Relaxed surfaces of CuIr3Be4 (Im-3m)

Miller indices refer to the conventional cell with roughly a = 5.5 Å. A slab's termination, or an adsorbate's site, needn't be the most stable one. Unless it was free, the lattice is the bulk crystal's, which may come from another functional.

A (110) slab (12 Be, 3 Cu and 9 Ir atoms), relaxed in r2SCAN with the first 8 atoms held:
24
Lattice="4.7861 0 0 -1.5954 4.5124 0 0 0 24.0896" pbc="T T F"
Ir 0 0 11.068
Be 2.393 0 11.068
Be -0.798 2.256 11.068
Cu 1.595 2.256 11.068
Be 0.798 1.128 13.022
Ir 3.191 1.128 13.022
Ir 0 3.384 13.022
Be 2.393 3.384 13.022
Cu 0 0 7.155
Ir 1.595 2.256 7.164
Be 2.393 0 7.273
Be -0.798 2.256 7.273
Be 0.773 1.094 9.081
Ir 3.167 1.145 9.142
Ir 0.024 3.367 9.142
Be 2.417 3.419 9.081
Cu 0 0 14.952
Be 2.393 0 14.962
Be -0.798 2.256 14.962
Ir 1.595 2.256 14.984
Ir 3.31 1.044 16.857
Ir -0.119 3.468 16.857
Be 0.897 1.268 16.972
Be 2.294 3.244 16.972

A (100) slab (16 Be, 4 Cu and 12 Ir atoms), relaxed in r2SCAN with the first 16 atoms held:
32
Lattice="5.5265 0 0 0 5.5265 0 0 0 23.9914" pbc="T T F"
Be 1.382 1.382 9.923
Be 4.145 1.382 9.923
Be 1.382 4.145 9.923
Be 4.145 4.145 9.923
Cu 0 0 11.305
Ir 2.763 0 11.305
Ir 0 2.763 11.305
Ir 2.763 2.763 11.305
Be 1.382 1.382 12.686
Be 4.145 1.382 12.686
Be 1.382 4.145 12.686
Be 4.145 4.145 12.686
Ir 0 0 14.068
Ir 2.763 0 14.068
Ir 0 2.763 14.068
Cu 2.763 2.763 14.068
Be 1.339 1.339 7.391
Be 4.187 1.339 7.391
Be 1.339 4.187 7.391
Be 4.187 4.187 7.391
Ir 2.763 0 8.448
Ir 0 2.763 8.448
Cu 2.763 2.763 8.525
Ir 0 0 8.602
Be 1.373 1.373 15.475
Be 4.154 1.373 15.475
Be 1.373 4.154 15.475
Be 4.154 4.154 15.475
Ir 2.763 2.763 16.74
Cu 0 0 16.817
Ir 2.763 0 16.773
Ir 0 2.763 16.773

A (310) slab (24 Be, 6 Cu and 18 Ir atoms), relaxed in r2SCAN with the first 16 atoms held:
48
Lattice="5.5265 0 0 -2.7632 8.7382 0 0 0 23.932" pbc="T T F"
Be 1.382 0 10.655
Be 4.145 0 10.655
Ir 0 4.369 10.655
Ir 2.763 4.369 10.655
Be 1.382 2.621 11.529
Be 4.145 2.621 11.529
Ir 0 6.991 11.529
Cu 2.763 6.991 11.529
Ir 0 0.874 12.403
Ir 2.763 0.874 12.403
Be -1.382 5.243 12.403
Be 1.382 5.243 12.403
Cu 0 3.495 13.277
Ir 2.763 3.495 13.277
Be -1.382 7.864 13.277
Be 1.382 7.864 13.277
Ir -0.001 2.605 7.252
Ir 2.764 2.601 7.367
Be -1.419 6.828 7.48
Be 1.42 6.827 7.48
Cu 0 5.153 7.949
Be 1.289 0.871 8.04
Be 4.238 0.872 8.041
Ir 2.764 5.111 7.981
Ir 0.001 7.934 8.814
Ir 2.763 7.846 8.927
Be 1.301 3.437 8.964
Be 4.226 3.437 8.964
Be -1.352 6.076 9.709
Be 1.352 6.075 9.709
Ir 0 1.703 9.835
Cu 2.763 1.712 9.796
Ir 0 6.16 14.119
Ir 2.763 6.152 14.095
Be 1.358 1.717 14.184
Be 4.168 1.718 14.184
Be -1.387 4.447 14.957
Be 1.387 4.447 14.956
Cu 0 8.683 15.074
Ir 2.763 8.67 15.159
Be -1.405 6.86 15.845
Be 1.405 6.861 15.845
Ir 2.763 2.644 15.863
Ir 0 2.743 15.876
Be 1.35 1.063 16.491
Be 4.176 1.063 16.491
Cu 2.762 5.12 16.68
Ir 0 5.223 16.683

A (211) slab (20 Be, 5 Cu and 15 Ir atoms), relaxed in r2SCAN with the first 16 atoms held:
40
Lattice="4.7861 0 0 0 7.8156 0 0 0 24.4728" pbc="T T F"
Ir 1.595 1.954 10.544
Be 3.988 1.954 10.544
Ir 1.595 5.862 10.544
Be 3.988 5.862 10.544
Ir 0 0 11.672
Be 2.393 0 11.672
Cu 0 3.908 11.672
Be 2.393 3.908 11.672
Be 0.798 1.954 12.8
Ir 3.191 1.954 12.8
Be 0.798 5.862 12.8
Ir 3.191 5.862 12.8
Cu 1.595 0 13.929
Be 3.988 0 13.929
Ir 1.595 3.908 13.929
Be 3.988 3.908 13.929
Ir 1.673 0 7.314
Be 3.986 0 7.268
Cu 1.566 3.908 7.348
Be 4.123 3.908 7.43
Ir 0.029 1.907 8.231
Ir 0.029 5.909 8.231
Be 2.477 1.94 8.325
Be 2.477 5.876 8.325
Ir 3.21 3.908 9.423
Be 0.878 0 9.46
Cu 3.246 0 9.462
Be 0.779 3.908 9.466
Ir 0.031 1.941 15.052
Be 2.459 2.039 15.071
Be 2.459 5.776 15.071
Ir 0.031 5.875 15.052
Be 0.961 3.908 16.123
Ir 3.095 0 16.187
Be 0.679 0 16.372
Cu 3.376 3.908 16.357
Be 4.098 1.775 17.189
Ir 1.676 2.059 17.231
Ir 1.676 5.756 17.231
Be 4.098 6.041 17.189
